Relaxed surfaces of Ca4Nb2O9 (P21/c)

Miller indices refer to the conventional cell with roughly a = 9.8 Å, b = 5.5 Å, c = 17.3 Å, beta = 125.8°. A slab's termination, or an adsorbate's site, needn't be the most stable one. Unless it was free, the lattice is the bulk crystal's, which may come from another functional.

A (101) slab (32 Ca, 16 Nb and 72 O atoms), relaxed in r2SCAN:
120
Lattice="5.5222 0 0 0 24.4358 0 0 0 25.8494" pbc="T T F"
O 0.772 12.107 7.079
O 1.159 21.907 7.21
O 5.382 0.433 7.363
O 3.65 10.329 7.411
O 0.509 4.554 7.903
O 5.091 16.95 7.938
Nb 5.297 10.895 8.034
Nb 0.088 23.171 7.984
Ca 2.653 4.921 8.17
Ca 2.841 16.789 8.168
Ca 2.63 12.44 8.322
O 4.244 6.672 8.493
O 3.173 14.628 8.516
Ca 2.608 20.679 8.506
Ca 0.116 2.39 8.592
Ca 2.789 8.467 8.63
O 3.984 22.467 8.605
O 2.343 2.03 8.877
O 0.786 9.577 8.865
Ca 5.391 14.468 8.917
O 1.684 18.608 8.931
O 4.676 12.092 9.303
Nb 5.458 5.603 9.418
O 1.576 6.634 9.455
Nb 0.013 17.887 9.495
O 4.464 19.45 9.485
Ca 2.938 24.308 9.645
O 4.052 4.188 9.714
O 0.861 23.383 9.685
O 1.179 16.082 9.947
O 1.671 13.304 10.21
O 3.859 16.746 10.329
O 4.486 1.606 10.467
O 1.336 4.025 10.471
Nb 2.839 2.721 10.643
Nb 2.689 14.878 10.575
O 3.426 9.082 10.67
Ca 5.355 21.327 10.697
O 2.109 20.909 10.76
Ca 0.151 8.504 10.904
O 4.403 14.22 11.101
Ca 2.79 18.676 11.245
O 5.056 6.306 11.307
Ca 0.039 12.21 11.435
O 0.478 18.243 11.539
Ca 0.044 0.023 11.608
O 1.889 1.346 11.619
Ca 2.751 5.835 11.649
O 3.709 23.085 11.555
O 1.127 10.264 11.967
Ca 5.451 15.971 12.188
Ca 0.099 3.164 12.267
O 3.434 3.611 12.273
Nb 2.85 9.604 12.387
O 2.1 15.109 12.371
Nb 2.661 21.73 12.422
O 4.27 20.468 12.493
O 1.658 7.709 12.642
O 3.79 11.217 12.553
O 1.092 22.783 12.661
O 4.419 8.514 13.207
O 3.853 17.875 13.188
O 1.029 5.006 13.296
Nb 5.422 18.928 13.427
O 1.509 20.191 13.357
O 4.861 1.113 13.479
Nb 0.089 6.618 13.462
O 0.673 12.612 13.576
Ca 2.86 13.058 13.583
Ca 2.69 0.252 13.661
O 3.888 5.959 13.883
Ca 5.512 10.388 14.2
O 4.65 14.877 14.231
Ca 2.805 16.199 14.241
O 0.948 17.574 14.294
O 3.239 22.416 14.311
Ca 2.8 4.013 14.414
O 2.294 9.917 14.542
Ca 0.029 21.982 14.604
O 1.642 2.002 14.748
Ca 2.912 7.718 14.946
O 4.87 19.749 15.089
O 0.665 7.14 15.179
Nb 0.077 13.502 15.206
Ca 2.594 19.332 15.152
Nb 5.45 1.345 15.274
O 4.097 12.198 15.378
O 1.725 14.617 15.382
O 1.098 23.913 15.521
O 4.432 2.918 15.64
O 3.94 0.141 15.903
O 1.291 12.035 16.135
Ca 0.177 16.351 16.205
O 3.622 17.275 16.165
O 4.337 9.588 16.394
Nb 2.697 10.619 16.431
O 1.703 21.208 16.365
Nb 2.774 22.772 16.354
O 1.915 4.131 16.547
Ca 2.63 1.755 16.932
O 4.445 22.051 16.918
O 3.547 6.646 16.985
O 5.104 14.193 16.973
Ca 0.028 7.756 17.219
O 1.223 18.191 17.244
O 0.412 1.594 17.333
Ca 2.877 13.833 17.257
Ca 5.369 19.979 17.343
O 1.482 9.551 17.356
Ca 5.391 3.783 17.527
Ca 5.414 11.301 17.679
Ca 0.08 23.869 17.681
Nb 2.536 5.327 17.815
O 3.27 11.669 17.946
Nb 2.849 17.487 17.865
O 2.33 23.708 17.911
O 0.889 5.893 18.438
O 2.621 15.79 18.486
O 3.92 18.751 18.64
O 3.533 4.115 18.77

A (100) slab (32 Ca, 16 Nb and 72 O atoms), relaxed in r2SCAN with the first 50 atoms held:
120
Lattice="5.5222 0 0 0 17.3812 0 0 0 30.9384" pbc="T T F"
O 4.881 0.262 11.74
O 3.402 8.952 11.74
O 0.982 4.145 12.881
O 1.779 12.836 12.881
O 1.604 0.926 13.204
O 1.654 6.93 13.16
O 1.158 9.616 13.204
O 1.107 15.621 13.16
Ca 2.761 2.856 13.536
Nb 0.057 5.673 13.516
Ca 0 11.547 13.536
Nb 2.704 14.363 13.516
Nb 5.465 0.04 13.556
Nb 2.818 8.73 13.556
O 3.919 4.787 13.868
O 4.415 7.473 13.912
O 4.365 13.477 13.868
O 3.868 16.164 13.912
O 4.54 1.567 14.191
O 3.743 10.258 14.191
O 0.641 5.451 15.332
O 2.12 14.141 15.332
Ca 2.874 6.101 15.441
Ca 5.41 14.791 15.441
Ca 2.774 0.269 15.497
Ca 5.51 8.96 15.497
O 2.25 8.382 15.572
O 0.511 17.073 15.572
O 2.108 2.544 15.691
Ca 5.431 3.116 15.691
O 0.653 11.234 15.691
Ca 2.852 11.806 15.691
O 3.699 4.427 16.983
O 4.584 13.118 16.983
O 4.407 7.621 17.06
O 3.876 16.312 17.06
O 4.344 1.681 17.177
O 3.939 10.371 17.177
Nb 2.716 2.861 17.483
Ca 0 5.712 17.529
Nb 0.045 11.552 17.483
Ca 2.761 14.403 17.529
Nb 2.806 8.563 17.576
Nb 5.477 17.254 17.576
O 1.583 1.053 17.882
O 1.178 9.744 17.882
O 1.115 3.804 17.999
O 1.646 12.494 17.999
O 1.823 6.998 18.076
O 0.938 15.688 18.076
O 0.503 5.454 7.641
O 2.258 14.144 7.641
O 2.476 3.139 7.706
O 0.285 11.829 7.706
Ca 0.211 3.276 7.881
Ca 2.55 11.966 7.881
Ca 2.683 5.491 7.999
Ca 0.078 14.181 7.999
O 4.29 7.168 8.84
O 3.993 15.859 8.84
O 4.575 1.856 9.155
O 3.708 10.547 9.155
O 4.107 4.489 9.36
O 4.176 13.179 9.36
Nb 5.473 5.884 9.455
Nb 2.81 14.574 9.455
Nb 2.887 2.666 9.55
Ca 2.793 8.602 9.597
Nb 5.396 11.356 9.55
Ca 5.49 17.293 9.597
O 1.281 4.026 9.89
O 1.623 6.74 9.897
O 1.481 12.717 9.89
O 1.138 15.431 9.897
O 1.813 1.185 10.032
O 0.948 9.875 10.032
Ca 0.108 2.626 11.35
O 3.391 3.067 11.399
Ca 2.653 11.317 11.35
O 4.893 11.758 11.399
Ca 2.722 5.341 11.536
O 5 6.075 11.493
Ca 0.04 14.031 11.536
O 3.284 14.765 11.493
Ca 0.112 8.319 11.698
Ca 2.649 17.01 11.698
O 4.885 0.17 19.399
Ca 0.138 8.395 19.393
O 3.398 8.86 19.399
Ca 2.623 17.086 19.393
O 3.239 2.985 19.487
O 5.045 11.675 19.487
Ca 0.014 2.411 19.577
Ca 2.522 5.246 19.598
O 4.638 6.105 19.62
Ca 2.747 11.102 19.577
Ca 0.239 13.937 19.598
O 3.646 14.795 19.62
O 1.42 6.75 20.95
O 1.341 15.44 20.95
O 1.665 1.213 20.95
O 1.096 9.904 20.95
O 1.079 4.046 21.21
O 1.682 12.737 21.21
Nb 5.316 5.795 21.313
Nb 2.968 14.485 21.313
Nb 2.743 2.627 21.608
Ca 2.831 8.38 21.576
Nb 0.019 11.317 21.608
Ca 5.453 17.071 21.576
O 4.004 4.367 21.826
O 4.28 13.058 21.826
O 4.398 1.704 21.88
O 3.886 10.394 21.88
O 4.557 7.079 22.343
O 3.726 15.769 22.343
Ca 5.517 3.148 23.065
Ca 2.766 11.838 23.065
O 2.131 2.683 23.341
O 0.63 11.374 23.341

A (10-2) slab (32 Ca, 16 Nb and 72 O atoms), relaxed in r2SCAN:
120
Lattice="5.5222 0 0 0 17.0487 0 0 0 31.3059" pbc="T T F"
Ca 2.644 2.651 7.615
O 0.665 8.533 7.64
O 2.085 0.59 7.864
O 4.252 15.835 7.877
O 3.701 7.19 8.054
O 1.263 4.016 8.507
Ca 2.586 9.188 8.469
O 1.594 12.712 8.465
Ca 5.511 0.606 8.614
Nb 5.312 7.624 8.939
Nb 2.834 16.185 9.027
O 4.129 2.991 9.13
Ca 5.322 13.973 9.113
O 4.228 11.92 9.345
Ca 2.772 5.633 9.459
O 0.988 15.957 9.715
O 5.051 5.696 9.818
O 3.202 14.448 9.934
O 1.49 7.444 10.032
Nb 2.525 12.386 9.96
Nb 0.161 3.76 10.057
O 4.474 8.866 10.079
O 3.724 0.213 10.249
O 1.984 10.549 10.347
O 0.752 1.948 10.45
Ca 5.306 10.85 11.056
Ca 2.958 2.174 11.214
O 1.717 4.44 11.193
O 1.025 13.095 11.236
Ca 2.685 8.667 11.542
Ca 0.098 17.008 11.601
O 4.467 3.929 11.838
Ca 0.198 6.434 11.953
O 3.852 12.583 12.068
Ca 2.713 14.826 12.126
O 3.413 6.532 12.428
O 4.931 15.118 12.678
Nb 2.888 4.777 12.983
O 0.966 8.423 12.996
Nb 5.453 13.293 13.037
O 1.898 16.957 12.99
O 4.487 1.102 13.189
O 3.848 9.631 13.208
O 2.33 2.754 13.384
O 0.523 11.27 13.36
O 1.239 5.376 13.699
O 1.595 13.924 13.842
Ca 0.073 3.018 13.902
Ca 2.772 11.576 13.974
Nb 5.487 9.493 14.221
Nb 2.897 0.935 14.267
O 3.867 4.707 14.584
Ca 2.698 7.784 14.635
O 4.567 13.211 14.731
Ca 0.189 16.187 14.697
O 4.883 7.901 15.134
O 3.495 16.425 15.205
O 1.266 1.075 15.489
O 1.559 9.634 15.48
Ca 0.066 5.805 15.609
Ca 2.827 14.28 15.697
O 4.027 1.961 15.817
O 4.32 10.451 15.826
O 0.734 3.66 16.101
O 2.122 12.184 16.172
Ca 2.95 3.898 16.609
O 1.805 6.874 16.575
Ca 5.459 12.301 16.67
O 1.106 15.378 16.722
Nb 0.136 2.101 17.039
Nb 2.726 10.592 17.085
Ca 0.011 8.509 17.332
Ca 2.834 0.018 17.404
O 4.356 6.161 17.464
O 4 14.709 17.607
O 5.091 0.283 17.922
O 3.284 8.815 17.946
O 1.726 1.935 18.116
O 1.087 10.454 18.098
O 4.659 3.128 18.316
Nb 2.692 6.792 18.269
O 3.727 11.662 18.31
Nb 0.127 15.308 18.323
O 2.17 4.967 18.628
O 0.652 13.553 18.878
Ca 5.474 5.259 19.18
O 1.091 7.502 19.237
Ca 2.959 13.651 19.353
O 1.706 16.156 19.467
Ca 2.859 3.077 19.705
Ca 5.446 11.418 19.764
Ca 0.197 0.863 20.092
O 3.786 6.99 20.07
O 4.479 15.645 20.113
Ca 2.545 9.235 20.25
O 3.513 1.088 20.855
O 4.745 9.536 20.959
O 0.963 2.823 21.057
O 1.713 11.219 21.227
Nb 2.922 16.325 21.249
Nb 5.286 7.699 21.346
O 4.251 12.641 21.274
O 0.441 5.637 21.371
O 2.29 14.389 21.488
O 3.749 4.128 21.591
Ca 0.011 14.452 21.847
O 1.467 8.165 21.961
O 1.368 0.045 22.176
Ca 2.561 6.112 22.193
Nb 0.072 3.9 22.279
Nb 2.551 12.461 22.367
Ca 2.75 2.431 22.692
O 4.355 7.373 22.841
Ca 5.347 10.897 22.837
O 4.024 16.069 22.799
O 0.94 12.895 23.252
O 4.846 2.447 23.442
O 1.491 4.25 23.429
Ca 5.405 0.386 23.691
O 3.426 11.552 23.666

A (20-1) slab (48 Ca, 24 Nb and 108 O atoms), relaxed in r2SCAN:
180
Lattice="5.5222 0 0 0 30.128 0 0 0 28.8991" pbc="T T F"
O 2.656 25.881 7.31
O 5.218 10.495 7.386
O 3.794 28.824 7.454
O 2.341 3.598 7.727
O 1.791 12.792 7.763
Ca 0.07 3.745 7.943
O 0.326 18.728 8.048
Nb 2.77 27.483 8.136
Nb 0.206 12.009 8.225
O 0.275 5.955 8.328
Ca 0.154 8.385 8.36
Ca 2.692 14.829 8.429
Ca 2.583 5.985 8.549
O 0.659 15.784 8.539
Ca 5.141 20.733 8.458
Ca 5.401 30.009 8.521
O 2.285 8.161 8.617
Ca 2.979 24.077 8.631
O 3.093 21.695 8.679
O 1.107 28.121 8.692
O 4.478 1.937 8.752
O 4.437 13.28 8.792
O 5.047 24.357 9.023
Nb 5.433 17.329 9.157
Nb 2.792 2.652 9.33
O 1.72 1.068 9.404
O 3.67 16.727 9.351
O 3.966 4.523 9.725
O 0.682 11.36 9.928
Ca 0.064 26.34 9.894
O 3.441 27.205 9.912
Ca 2.869 12.014 10.041
O 1.117 3.808 10.057
O 3.942 19.537 10.175
O 0.82 21.315 10.245
Nb 5.501 5.667 10.309
O 4.789 7.401 10.372
Nb 2.708 20.978 10.393
O 2.163 14.133 10.573
Ca 5.462 14.538 10.668
O 1.917 24.954 10.663
Ca 2.598 29.359 10.687
Ca 2.761 8.346 10.76
O 1.718 6.286 10.869
O 0.605 17.329 10.932
Ca 0.052 23.466 10.913
O 4.923 29.748 10.854
Ca 0.031 2.07 11.072
O 3.305 2.442 11.237
O 3.869 10.336 11.156
Ca 2.886 17.7 11.333
O 3.629 22.228 11.381
O 1.178 27.478 11.749
O 4.341 12.936 11.832
Nb 2.742 26.195 11.832
Nb 5.496 10.974 11.869
O 4.427 25.266 11.872
Ca 2.733 4.611 12.033
O 1.022 9.441 11.984
O 4.975 5.303 12.213
O 2.158 19.892 12.152
Ca 5.428 20.442 12.238
O 3.698 15.663 12.326
O 1.581 12.18 12.42
Nb 2.732 14.001 12.451
Nb 5.454 29.12 12.583
O 1.605 30.027 12.553
O 3.895 27.783 12.666
Ca 0.093 7.456 12.892
O 0.931 3.096 13.025
O 0.63 22.594 13.014
O 1.111 14.814 13.123
Ca 0.001 16.749 13.137
O 3.387 8.034 13.157
Ca 2.747 1.731 13.279
O 4.356 18.696 13.309
Ca 2.813 23.192 13.272
Ca 2.685 10.319 13.471
O 2.149 25.478 13.487
O 4.524 0.27 13.58
O 4.873 10.945 13.647
Ca 5.418 26.066 13.772
O 1.649 5.72 13.988
O 3.908 3.467 14.127
Nb 0.052 4.428 14.075
O 1.78 17.847 14.101
Nb 2.759 19.492 14.083
O 3.922 21.335 14.163
Ca 0.029 13.087 14.326
O 3.274 13.687 14.407
O 0.512 28.211 14.492
Ca 2.79 28.811 14.573
O 1.161 20.563 14.736
Nb 2.813 7.342 14.824
O 1.146 8.303 14.772
Nb 5.52 22.406 14.817
O 4.541 24.051 14.798
O 4.41 6.05 14.911
Ca 2.656 15.833 15.127
O 2.112 0.826 15.252
O 1.763 11.5 15.319
Ca 5.446 1.451 15.428
O 4.91 16.421 15.412
Ca 5.508 10.039 15.62
Ca 0.052 18.706 15.627
O 1.595 23.202 15.59
O 0.625 3.736 15.742
Ca 2.762 25.149 15.762
O 3.872 27.084 15.776
O 3.693 8.674 15.874
O 3.391 19.304 15.885
Ca 2.854 4.314 16.007
O 1.134 14.116 16.233
O 4.366 11.871 16.346
Nb 2.693 12.778 16.317
Nb 5.493 27.897 16.448
O 4.342 29.719 16.479
O 0.937 26.235 16.573
O 2.214 6.468 16.686
Ca 2.667 21.456 16.661
O 4.919 22.006 16.747
O 3.783 2.329 16.915
Ca 5.494 7.159 16.866
Nb 2.735 0.796 17.03
O 1.666 16.632 17.027
Nb 5.503 15.703 17.067
O 1.58 28.963 17.067
O 3.939 14.42 17.15
O 0.868 19.671 17.518
Ca 0.124 24.198 17.566
O 1.108 1.435 17.743
O 0.544 9.328 17.662
Ca 2.792 9.7 17.827
O 4.479 5.484 18.03
O 2.162 12.15 18.045
Ca 2.813 18.432 17.986
O 3.366 24.569 17.967
Ca 0 3.424 18.139
Ca 5.359 12.54 18.212
O 4.678 16.944 18.236
Ca 2.701 27.36 18.231
O 4.924 27.765 18.326
O 2.027 4.369 18.527
Nb 5.469 20.92 18.507
Nb 2.74 6.103 18.59
O 3.581 20.583 18.654
O 1.181 22.361 18.724
O 3.878 7.962 18.842
Ca 0.108 29.884 18.858
O 3.443 0.41 18.971
O 0.68 14.693 18.987
Ca 2.825 15.558 19.005
O 1.205 7.247 19.174
O 4.481 10.703 19.495
O 0.909 25.171 19.548
Nb 0.031 9.118 19.569
Nb 2.672 24.569 19.742
O 2.285 17.542 19.876
O 1.716 9.833 20.147
O 1.676 28.618 20.107
O 3.868 13.777 20.207
O 0.332 20.203 20.22
O 5.046 3.609 20.282
Ca 5.344 5.785 20.35
Ca 0.218 17.821 20.268
Ca 2.64 11.889 20.378
Ca 2.38 21.165 20.441
O 3.42 26.114 20.36
Ca 2.915 3.385 20.539
Ca 5.453 27.069 20.47
O 3.036 5.815 20.571
Nb 2.968 29.89 20.674
Nb 0.009 14.415 20.763
O 3.088 23.17 20.851
Ca 2.831 8.025 20.956
O 4.552 29.107 21.136
O 5.102 8.172 21.172
O 1.033 13.074 21.445
O 2.457 1.275 21.513
O 5.417 16.017 21.589
